Relaxed structures from a DFT study of the reaction Mo(CH2CHCH2)Cp(CO)2* → Mo(cyclo[CCHCHCHCH])(CH2CHCH2)(CO)2* + H* on Mo(110) precovered with 11.4 H per nm²

They can include metastable forms and reference structures, such as a clean host or a free molecule. Learned potentials proposed many of the starting structures, and made any amorphous part.

A slab (H20Mo100), relaxed in rev-vdW-DF2 with the first 50 atoms held:
120
Lattice="13.6343 0 0 -4.5448 12.8545 0 0 0 25" pbc="T T F"
Mo 0 0 6
Mo 2.727 0 6
Mo 5.454 0 6
Mo 8.181 0 6
Mo 10.907 0 6
Mo -0.909 2.571 6
Mo 1.818 2.571 6
Mo 4.545 2.571 6
Mo 7.272 2.571 6
Mo 9.998 2.571 6
Mo -1.818 5.142 6
Mo 0.909 5.142 6
Mo 3.636 5.142 6
Mo 6.363 5.142 6
Mo 9.089 5.142 6
Mo -2.727 7.713 6
Mo 0 7.713 6
Mo 2.727 7.713 6
Mo 5.454 7.713 6
Mo 8.181 7.713 6
Mo -3.636 10.284 6
Mo -0.909 10.284 6
Mo 1.818 10.284 6
Mo 4.545 10.284 6
Mo 7.272 10.284 6
Mo 0.909 1.286 8.226
Mo 3.636 1.286 8.226
Mo 6.363 1.286 8.226
Mo 9.089 1.286 8.226
Mo 11.816 1.286 8.226
Mo 0 3.856 8.226
Mo 2.727 3.856 8.226
Mo 5.454 3.856 8.226
Mo 8.181 3.856 8.226
Mo 10.907 3.856 8.226
Mo -0.909 6.427 8.226
Mo 1.818 6.427 8.226
Mo 4.545 6.427 8.226
Mo 7.272 6.427 8.226
Mo 9.999 6.427 8.226
Mo -1.818 8.998 8.226
Mo 0.909 8.998 8.226
Mo 3.636 8.998 8.226
Mo 6.363 8.998 8.226
Mo 9.089 8.998 8.226
Mo -2.727 11.569 8.226
Mo 0 11.569 8.226
Mo 2.727 11.569 8.226
Mo 5.454 11.569 8.226
Mo 8.181 11.569 8.226
Mo 1.831 2.558 10.45
Mo 4.548 2.569 10.447
Mo -2.717 7.708 10.45
Mo 5.461 7.713 10.448
Mo 8.189 7.707 10.447
Mo 6.365 12.843 10.448
Mo -1.814 12.852 10.446
Mo 0.913 12.852 10.449
Mo -0.89 2.555 10.452
Mo 7.272 2.565 10.454
Mo 10.009 2.562 10.458
Mo -1.802 5.131 10.454
Mo 0.928 5.137 10.455
Mo 3.643 5.143 10.451
Mo 6.367 5.143 10.45
Mo 9.1 5.133 10.45
Mo 0.008 7.708 10.454
Mo 2.734 7.714 10.453
Mo -3.636 10.282 10.452
Mo -0.905 10.288 10.457
Mo 1.823 10.282 10.451
Mo 4.545 10.28 10.453
Mo 7.27 10.281 10.45
Mo -4.542 12.848 10.45
Mo 3.641 12.849 10.454
Mo 0.965 1.249 12.587
Mo 11.897 1.236 12.625
Mo 3.651 1.281 12.582
Mo 6.359 1.289 12.609
Mo 9.132 1.255 12.638
Mo 0.067 3.803 12.622
Mo 2.792 3.821 12.609
Mo 5.497 3.846 12.615
Mo 8.235 3.834 12.65
Mo 10.956 3.818 12.646
Mo -0.853 6.395 12.641
Mo 4.599 6.397 12.648
Mo 7.327 6.406 12.637
Mo 10.056 6.392 12.629
Mo -1.788 8.963 12.649
Mo 0.946 8.973 12.638
Mo 3.671 8.978 12.634
Mo 6.398 8.961 12.638
Mo 9.126 8.957 12.642
Mo 5.493 11.541 12.643
Mo 8.205 11.537 12.617
Mo -2.738 11.554 12.622
Mo -0.018 11.58 12.607
Mo 2.726 11.568 12.64
Mo 1.873 6.384 12.65
H 7.641 0.374 13.709
H 10.427 0.356 13.724
H 6.764 2.946 13.722
H 9.506 2.923 13.74
H 12.268 2.895 13.728
H 0.433 5.462 13.726
H 3.16 5.475 13.739
H 5.887 5.504 13.728
H 8.602 5.505 13.733
H 11.34 5.484 13.722
H -0.506 8.065 13.735
H 2.219 8.066 13.727
H 4.936 8.073 13.737
H 7.665 8.072 13.748
H 10.393 8.064 13.744
H -1.445 10.643 13.708
H 6.765 10.634 13.727
H 9.47 10.639 13.731
H 1.274 10.672 13.701
H 4.026 10.653 13.709
